Relaxed structures: amorphous Ga15Sb10Te67Se8

A learned potential made each cell by melting and quenching, and DFT then relaxed it at 0 K.

A cell of the glass, with its volume free (Ga14Sb10Se8Te65), relaxed in r2SCAN+rVV10:
97
Lattice="14.8961 0 0 0 14.8961 0 0 0 14.8961" pbc="T T T"
Te 2.656 12.958 0.106
Te 4.969 9.343 0.218
Sb 12.286 6.364 0.521
Te 7.038 6.792 1.115
Ga 5.798 0.514 1.213
Te 8.08 1.81 1.337
Te 0.627 8.083 1.312
Te 6.241 12.869 1.279
Te 0.915 3.152 1.576
Sb 2.571 5.639 2.001
Ga 10.65 9.168 2.187
Te 1.106 11.97 2.176
Te 3.202 8.619 2.544
Te 5.031 3.992 2.679
Sb 8.69 5.048 2.696
Te 8.361 10.264 2.671
Te 4.054 1.335 3.011
Te 11.038 6.685 3.191
Te 12.583 10.633 3.157
Se 10.539 13.989 3.206
Ga 8.584 0.572 3.587
Te 14.203 4.377 3.582
Se 14.492 0.401 3.806
Sb 14.144 8.437 3.87
Te 2.919 13.205 3.879
Ga 9.118 12.172 4.294
Te 6.809 13.628 4.332
Te 11.248 2.863 4.359
Te 5.817 8.392 4.382
Ga 12.126 0.364 4.592
Te 1.99 5.746 4.978
Se 8.147 5.995 5.078
Ga 14.875 2.385 5.195
Te 1.265 9.88 5.233
Ga 0.888 13.883 5.408
Te 4.811 10.695 5.501
Te 8.909 2.054 5.708
Sb 6.447 4.289 6.024
Te 2.351 2.923 6.169
Te 4.45 6.657 6.254
Te 10.034 8.886 6.272
Te 14.452 11.848 6.315
Sb 13.184 5.677 6.594
Te 10.24 11.579 6.561
Te 12.281 14.391 7.032
Te 6.554 14.741 6.995
Te 1.768 0.36 7.548
Te 13.686 1.854 7.522
Se 10.84 5.18 7.502
Te 13.213 8.356 7.597
Te 6.752 10.914 7.583
Te 4.184 13.563 7.757
Te 7.706 8.388 7.861
Se 7.614 4.599 8.331
Sb 0.798 7.518 8.78
Se 14.345 4.933 8.877
Te 2.72 10.132 8.853
Te 12.723 11.204 9.341
Ga 11.981 5.248 9.61
Te 3.582 5.463 9.669
Te 5.376 1.928 10.018
Ga 6.051 4.636 10.132
Te 8.171 1.188 10.161
Te 2.387 3.106 10.501
Te 4.509 8.698 10.504
Te 1.74 12.123 10.519
Te 8.928 12.999 10.459
Te 6.409 10.794 10.694
Se 11.002 3.336 10.911
Te 10.439 10.517 10.85
Te 14.179 1.053 11.005
Te 11.566 14.319 11.105
Ga 14.532 10.65 11.212
Te 11.509 7.085 11.351
Te 0.393 8.176 11.437
Te 4.59 14.8 11.803
Te 7.297 5.803 12.106
Ga 9.922 5.21 12.18
Ga 12.953 2.932 12.377
Ga 11.725 12.012 12.662
Te 14.326 5.089 12.753
Te 8.17 1.46 12.987
Te 0.798 14.671 13.058
Te 7.398 10.025 13.275
Ga 10.5 0.345 13.403
Sb 1.719 3.54 13.446
Se 13.748 11.09 13.416
Te 3.161 10.698 13.471
Sb 7.525 12.905 13.572
Te 3.465 5.802 13.854
Te 4.221 1.301 14.145
Te 10.815 8.584 14.547
Sb 5.922 4.477 14.718
Te 10.307 4.451 14.692
Te 10.178 12.866 14.657
Te 12.259 1.828 14.77
Te 13.641 14.225 14.826

A cell of the glass, with its volume free (Ga16Sb10Se8Te69), relaxed in r2SCAN+rVV10:
103
Lattice="15.2733 0 0 0 15.2733 0 0 0 15.2733" pbc="T T T"
Te 3.327 14.773 0.014
Te 12.768 1.596 0.096
Te 8.162 0.498 0.353
Te 3.109 6.245 0.829
Te 14.715 8.18 0.87
Te 6.771 8.838 0.926
Te 10.784 9.705 0.876
Te 11.434 5.235 1.263
Se 6.367 12.072 1.311
Sb 5.787 5.803 1.558
Te 8.697 2.855 1.707
Ga 12.277 7.687 1.663
Te 2.567 10.511 1.671
Ga 13.554 12.347 1.799
Te 2.635 2.221 1.93
Te 0.182 14.152 1.877
Te 11.104 13.46 1.982
Te 5.874 2.823 2.077
Te 5.062 13.95 2.482
Sb 14.949 1.877 2.828
Ga 2.343 4.706 2.779
Sb 8.717 9.946 2.8
Ga 0.198 9.662 2.872
Te 14.984 4.894 3.146
Ga 3.76 11.923 3.598
Se 13.842 11.086 3.797
Te 12.227 2.191 4.2
Te 11.821 7.056 4.217
Te 9.119 7.539 4.243
Ga 11.102 15.03 4.204
Se 1.708 8.581 4.365
Ga 5.603 3.199 4.74
Te 5.448 10.174 4.687
Te 8.574 0.116 4.777
Te 3.632 5.04 5.022
Se 4.753 1.031 5.228
Te 0.929 1.234 5.309
Te 2.121 12.71 5.384
Te 7.854 4.246 5.527
Te 10.916 11.355 5.46
Te 6.897 12.425 5.535
Te 14.838 5.296 5.88
Ga 1.647 10.242 6.084
Ga 1.597 3.664 6.162
Te 12.299 13.838 6.237
Te 13.437 1.612 6.697
Te 12.477 8.797 7.037
Ga 9.068 1.014 7.145
Te 8.877 11.104 7.3
Ga 5.086 0.612 7.511
Se 3.302 9.148 7.707
Te 14.942 10.778 7.735
Te 10.921 2.819 7.788
Te 6.782 7.984 7.879
Te 5.704 13.312 7.929
Ga 7.269 4.087 8.037
Se 7.1 1.669 8.527
Te 5.224 5.751 8.492
Te 1.855 7.168 8.519
Se 10.145 14.434 8.5
Te 2.35 3.455 8.642
Te 9.402 7.126 8.551
Te 12.975 6.633 8.699
Te 1.718 12.67 8.756
Te 2.954 0.799 8.983
Te 11.545 10.728 8.995
Ga 11.347 1.007 9.704
Ga 3.263 10.668 9.685
Te 8.842 4.876 10.026
Sb 14.943 8.382 10.018
Te 13.888 0.694 10.119
Te 5.711 11.247 10.459
Sb 8.372 14.656 10.64
Te 14.088 3.381 11.034
Te 4.814 3.467 11.334
Te 0.637 12.59 11.334
Sb 6.007 6.018 11.39
Te 12.5 9.978 11.496
Te 9.355 12.176 11.489
Te 1.897 5.194 11.791
Te 1.798 9.974 11.781
Te 9.908 1.391 11.894
Te 5.862 15.043 12.088
Te 14.795 6.558 12.326
Te 11.509 7.44 12.413
Te 8.825 8.508 12.375
Te 3.6 7.379 12.464
Te 5.861 9.7 12.849
Te 1.415 0.748 13.337
Te 6.46 2.137 13.323
Te 13.316 13.386 13.375
Ga 13.42 3.481 13.568
Te 11.064 4.671 13.799
Sb 5.777 12.349 14.016
Te 8.726 12.403 14.147
Te 6.964 5.312 14.33
Sb 2.193 3.446 14.424
Te 2.688 12.119 14.58
Sb 10.795 14.819 14.596
Te 14.005 10.99 14.814
Ga 14.683 15.074 14.834
Sb 8.969 7.489 14.982
Se 15.14 4.348 15.109

A cell of the glass, with its volume free (Ga14Sb10Se8Te65), relaxed in r2SCAN+rVV10:
97
Lattice="14.8719 0 0 0 14.8719 0 0 0 14.8719" pbc="T T T"
Te 13.517 3.076 0.042
Se 2.869 8.017 0.049
Te 12.336 9.092 0.015
Sb 3.986 13.709 0.003
Te 8.913 1.1 0.146
Te 11.078 4.534 0.116
Te 12.453 13.617 0.219
Te 9.709 7.604 0.802
Sb 7.982 9.901 1.217
Te 1.801 4.574 1.402
Te 6.122 5.476 1.441
Te 1.593 13.871 1.433
Te 6.137 12.799 1.738
Te 14.641 6.896 2.366
Ga 2.133 8.109 2.376
Ga 9.592 0.425 2.496
Te 1.496 10.657 2.739
Te 5.937 8.74 2.795
Ga 3.928 5.06 2.934
Te 12.7 10.015 2.931
Se 10.04 12.914 3.031
Te 11.908 1.332 3.472
Te 9.256 4.179 3.512
Sb 12.669 13.274 3.523
Sb 5.001 11.214 3.768
Te 0.159 3.914 3.887
Te 10.142 9.648 4.011
Te 7.489 0.644 4.125
Se 0.862 1.498 4.055
Se 4.781 3.161 4.194
Te 11.611 5.572 4.411
Te 3.4 7.133 4.433
Ga 8.739 13.406 5.106
Ga 2.921 1.878 5.227
Te 14.371 7.132 5.186
Te 7.617 6.36 5.347
Ga 8.808 2.519 5.44
Ga 10.047 7.416 5.487
Te 7.369 11.224 5.452
Sb 1.491 10.649 5.58
Te 3.708 14.214 5.568
Te 13.537 10.03 5.795
Te 0.913 13.443 5.788
Te 11.195 1.493 6.312
Te 12.717 12.87 6.303
Te 13.13 3.8 6.642
Sb 5.041 4.588 6.77
Te 5.996 8.085 6.908
Te 2.605 3.334 7.375
Te 9.583 13.86 7.537
Te 7.372 2.854 7.626
Se 4.152 10.934 7.738
Ga 6.34 11.834 7.824
Te 10.657 7.861 8.017
Te 10.182 10.688 8.071
Te 6.733 14.392 8.314
Te 13.977 7.718 8.422
Te 14.254 1.857 8.511
Te 9.039 4.94 8.497
Te 3.766 0.008 8.623
Te 1.909 7.301 8.76
Te 11.672 1.375 9.488
Ga 3.403 12.341 9.522
Te 6.413 7.855 9.608
Sb 12.792 5.396 9.704
Te 7.899 10.686 9.662
Te 0.819 11.978 9.733
Te 5.042 5.232 9.903
Te 0.295 4.077 10.551
Ga 7.475 4.598 10.607
Te 3.928 1.509 11.139
Te 8.441 2.15 11.161
Sb 14.604 9.742 11.263
Te 2.355 8.008 11.383
Se 12.475 11.573 11.416
Te 5.17 12.15 11.459
Se 10.317 8.39 11.583
Te 9.618 13.738 11.636
Te 0.772 14.207 12.068
Te 12.894 6.99 12.23
Sb 10.554 4.076 12.265
Te 12.584 1.947 12.43
Te 6.157 0.673 12.468
Te 0.674 5.905 12.745
Se 8.008 5.383 12.854
Ga 10.996 10.342 12.908
Ga 8.737 7.632 13.216
Ga 13.855 12.657 13.166
Te 3.512 11.313 13.479
Ga 10.876 0.143 13.559
Te 6.618 9.13 13.604
Te 9.049 11.901 13.624
Te 3.409 3.811 13.92
Sb 4.89 6.664 14.032
Te 0.128 10.382 14.074
Te 1.161 0.977 14.385
Te 5.859 2.799 14.691

A cell of the glass, with its volume free (Ga16Sb10Se8Te69), relaxed in r2SCAN+rVV10:
103
Lattice="15.2337 0 0 0 15.2337 0 0 0 15.2337" pbc="T T T"
Te 6.292 5.35 0.261
Te 6.074 8.941 0.275
Ga 1.385 8.814 0.446
Te 6.778 11.681 0.539
Te 7.479 15.005 0.484
Sb 4.327 0.849 0.587
Te 1.456 1.48 0.612
Te 0.29 13.363 0.663
Te 13.322 2.703 1.487
Te 8.844 2.147 1.561
Ga 8.427 6.109 1.582
Se 3.061 10.061 1.603
Te 11.442 14.103 1.789
Sb 12.932 6.766 1.917
Ga 2.116 12.155 2.054
Te 4.354 13.655 2.205
Se 10.082 4.497 2.319
Te 0.418 7.212 2.28
Te 3.828 6.099 2.405
Te 12.711 9.612 2.619
Te 10 10.328 2.933
Te 4.686 2.233 3.05
Sb 11.572 1.268 3.241
Sb 14.016 13.158 3.179
Ga 7.293 1.836 3.662
Te 7.988 7.509 3.757
Te 7.583 14.426 3.916
Te 6.433 11.161 3.952
Te 2.666 15.172 4.065
Ga 5.501 6.909 4.217
Sb 10.351 12.772 4.372
Te 14.064 0.362 4.516
Te 12.94 5.942 4.611
Te 1.402 12.551 4.603
Ga 2.815 5.326 4.72
Te 1.345 3.193 4.857
Te 4.522 9.366 4.868
Sb 9.902 5.332 4.951
Se 7.717 3.591 5.279
Te 13.01 8.868 5.484
Se 1.659 7.276 5.807
Te 12.735 11.81 5.991
Se 4.874 5.421 6.093
Te 8.505 11.239 6.314
Ga 3.707 15.005 6.541
Te 9.788 0.051 6.776
Te 4.351 12.495 6.806
Sb 7.205 14.012 6.79
Se 5.626 1.118 6.861
Te 11.304 3.635 7.196
Te 15.147 3.535 7.296
Ga 3.642 7.14 7.342
Te 9.515 7.314 7.39
Te 5.406 9.039 7.51
Ga 0.476 6.153 7.634
Sb 8.611 2.993 7.856
Se 1.912 0.049 8.236
Te 13.579 7.574 8.206
Te 10.696 11.444 8.241
Ga 11.483 5.954 8.52
Te 1.777 10.829 8.726
Te 7.769 5.661 8.761
Ga 1.695 2.379 8.951
Te 13.114 15.098 9.068
Te 3.888 3.752 9.207
Te 2.374 6.321 9.498
Sb 10.376 14.536 9.458
Te 8.135 10.981 9.721
Te 4.201 12.154 9.685
Te 5.558 1.285 9.827
Te 7.17 13.569 9.899
Ga 3.492 14.75 10.072
Te 13.863 3.972 10.517
Te 9.839 2.044 10.563
Te 13.398 11.216 10.55
Ga 12.474 1.713 10.8
Te 0.446 9.491 10.817
Te 10.098 8.369 10.991
Te 11.371 5.855 11.154
Se 5.654 8.384 11.357
Te 0.677 2.134 11.486
Te 5.563 5.839 11.638
Te 0.17 13.504 11.7
Ga 12.004 9.713 12.251
Te 2.752 3.85 12.436
Te 2.498 15 12.452
Te 5.732 2.079 12.631
Ga 1.122 11.305 12.705
Te 3.716 11.552 12.934
Te 7.165 12.246 13.04
Te 9.797 13.236 13.072
Te 12.732 0.659 13.216
Te 8.241 0.993 13.25
Te 7.929 5.73 13.188
Te 13.774 8.064 13.254
Ga 4.397 9.036 13.359
Sb 8.336 8.708 13.453
Te 2.368 7.484 13.666
Te 10.775 10.905 14.253
Te 11.834 2.991 14.444
Te 14.711 10.421 14.656
Te 1.952 4.096 15.088
Te 10.127 7.264 15.131

A cell of the glass, with its volume free (Ga14Sb10Se8Te65), relaxed in r2SCAN+rVV10:
97
Lattice="14.905 0 0 0 14.905 0 0 0 14.905" pbc="T T T"
Sb 7.817 14.326 0.018
Te 4.376 14.593 0.016
Te 6.494 2.892 0.078
Te 8.152 5.097 0.086
Ga 2.527 6.964 0.126
Ga 14.37 11.396 0.181
Te 7.159 8.866 0.871
Se 3.147 9.201 0.871
Te 10.528 13.68 0.896
Te 0.422 5.708 1.084
Te 11.332 7.366 1.191
Te 13.967 0.452 1.381
Se 4.342 5.816 1.442
Se 1.234 12.335 1.474
Ga 13.918 7.894 1.6
Te 10.745 3.095 1.761
Te 12.298 11.178 1.766
Se 2.647 2.652 1.918
Ga 4.987 8.12 2.124
Te 6.48 12.814 2.089
Te 7.68 1.95 2.576
Ga 1.969 10.386 2.646
Ga 2.382 5.013 2.717
Te 8.153 10.668 2.72
Ga 0.84 1.52 3.118
Sb 12.164 1.445 3.624
Te 9.651 13.914 3.645
Te 5.418 0.713 3.729
Te 14.863 9.048 3.812
Te 13.676 12.776 3.756
Ga 10.244 4.55 3.87
Te 7.951 5.765 4.015
Te 12.358 6.102 4.341
Te 3.862 11.124 4.284
Te 14.246 3.151 4.487
Te 1.932 14.444 4.471
Te 4.753 8.542 4.644
Se 2.243 5.289 5.049
Te 11.081 8.522 4.973
Te 4.498 2.894 5.238
Te 11.42 12.482 5.418
Ga 1.022 7.273 5.539
Te 8.462 1.273 5.614
Te 10.7 2.877 5.954
Te 8.064 11.538 6.214
Sb 1.053 11.128 6.359
Sb 3.223 0.777 6.703
Te 8.827 5.875 6.67
Te 6.042 13.364 6.693
Te 13.901 6.341 7.213
Ga 12.455 8.611 7.182
Te 14.385 14.543 7.331
Te 2.258 8.743 7.369
Te 13.386 11.016 7.646
Te 7.574 8.128 7.698
Sb 7.13 3.422 7.87
Te 0.957 2.126 7.975
Te 2.106 12.879 8.389
Te 4.794 11.707 8.588
Te 12.049 0.025 8.826
Te 2.654 4.616 8.887
Te 8.799 11.321 8.949
Te 5.338 1.314 9.155
Se 9.292 2.808 9.301
Sb 0.771 6.854 9.492
Te 11.114 8.5 9.582
Te 13.043 3.086 9.727
Te 10.446 5.726 9.703
Te 8.657 13.907 9.781
Ga 7.989 6.831 9.943
Te 6.203 4.958 10.143
Te 13.647 9.052 10.724
Te 1.65 0.972 10.829
Sb 5.991 13.772 10.797
Te 2.4 9.498 11.121
Ga 1.901 3.576 11.191
Te 14.423 4.891 11.437
Sb 12.943 0.903 11.477
Sb 8.484 3.312 11.707
Te 6.131 1.641 11.962
Te 7.686 8.387 12.006
Te 2.867 11.984 12.246
Te 2.923 7.003 12.435
Te 10.402 1.303 12.748
Te 11.156 12.428 12.817
Te 13.934 12.604 12.803
Te 7.305 12.126 13.047
Ga 12.817 8.489 13.133
Se 3.16 3.999 13.203
Te 6.199 6.591 13.455
Te 1.866 0.161 13.681
Te 12.039 6.081 13.752
Te 10.851 9.924 14.219
Te 13.963 2.61 14.442
Sb 4.772 11.795 14.442
Se 14.801 9.044 14.489
Ga 1.686 2.668 14.562

A cell of the glass, with its volume free (Ga16Sb10Se8Te69), relaxed in r2SCAN+rVV10:
103
Lattice="15.2897 0 0 0 15.2897 0 0 0 15.2897" pbc="T T T"
Te 9.215 0.122 0.027
Te 11.747 8.463 0.212
Te 13.792 0.466 0.265
Te 4.702 9.734 0.594
Te 10.644 4.037 0.742
Ga 0.203 13.865 0.869
Te 0.412 8.516 1.032
Ga 2.182 10.54 0.996
Se 8.46 8.15 1.177
Ga 8.926 2.225 1.519
Te 2.148 0.338 1.648
Sb 11.544 14.074 1.612
Se 6.669 3.091 1.702
Sb 6.957 11.287 1.789
Te 14.404 4.039 1.861
Te 3.359 4.836 1.915
Te 6.028 13.927 1.888
Te 6.191 7.384 2.175
Ga 15.139 1.608 2.345
Te 13.918 12.201 2.356
Te 10.147 5.05 3.238
Ga 9.669 7.739 3.209
Te 9.675 12.326 3.291
Te 7.182 4.862 3.533
Te 1.833 11.316 3.506
Te 1.087 4.803 3.615
Te 11.975 8.801 3.648
Ga 7.937 14.221 3.71
Te 9.068 1.366 4.03
Sb 3.499 9.156 4.129
Te 4.053 1.584 4.325
Te 11.798 0.838 4.398
Te 14.979 0.354 4.629
Te 4.284 5.737 4.747
Te 5.892 10.686 4.74
Te 4.368 12.987 5.078
Te 7.929 7.589 5.266
Te 13.503 5.07 5.43
Sb 15.061 7.443 5.508
Ga 1.936 1.134 5.756
Te 6.649 14.333 6.007
Ga 11.39 8.799 6.165
Te 13.445 11.611 6.271
Sb 4.604 3.411 6.401
Te 9.894 10.902 6.606
Te 2.344 9.361 6.731
Te 0.518 12.797 6.824
Te 10.034 6.652 6.949
Te 11.199 2.534 6.964
Sb 1.998 6.546 7.162
Te 1.922 3.222 7.382
Te 13.643 9.08 7.558
Te 9.161 14.605 7.672
Te 13.624 3.608 7.819
Te 2.726 15.088 8.119
Sb 3.679 12.381 8.262
Te 6.004 9.098 8.464
Te 11.668 0.16 8.66
Se 5.827 1.498 9.056
Te 9.379 10.281 9.233
Te 7.128 5.272 9.335
Te 15.22 13.989 9.334
Ga 8.197 1.067 9.378
Ga 10.12 7.734 9.461
Se 6.058 12.806 9.548
Te 9.603 3.275 9.558
Te 4.683 6.878 9.623
Te 0.658 6.476 9.673
Se 12.36 6.938 9.753
Te 1.393 9.172 10.103
Te 13.465 12.015 10.358
Ga 5.732 3.306 10.623
Ga 6.051 10.549 10.603
Te 11.041 13.342 10.645
Te 3.323 4.154 10.772
Te 2.11 12.353 10.787
Te 12.959 2.023 10.999
Te 8.556 6.67 11.287
Sb 5.309 14.711 11.353
Te 8.057 15.2 11.768
Ga 13.022 7.523 11.981
Te 3.864 10.519 12.134
Te 15.286 2.866 12.241
Te 14.903 9.497 12.243
Te 1.479 0.476 12.428
Te 7.722 9.706 12.473
Sb 12.571 14.632 12.775
Te 6.984 3.005 12.984
Se 11.194 8.711 13.023
Ga 3.599 5.233 13.126
Te 10.827 1.493 13.278
Se 14.188 5.879 13.28
Se 2.893 7.464 13.407
Te 5.007 12.755 13.607
Ga 0.577 7.501 13.845
Te 6.069 5.428 13.932
Te 7.734 12.075 14.015
Te 5.35 0.986 14.331
Ga 2.716 1.431 14.53
Te 1.403 12.301 14.475
Te 11.339 12.494 14.471
Te 1.991 3.965 14.796
Sb 13.729 10.536 15.263
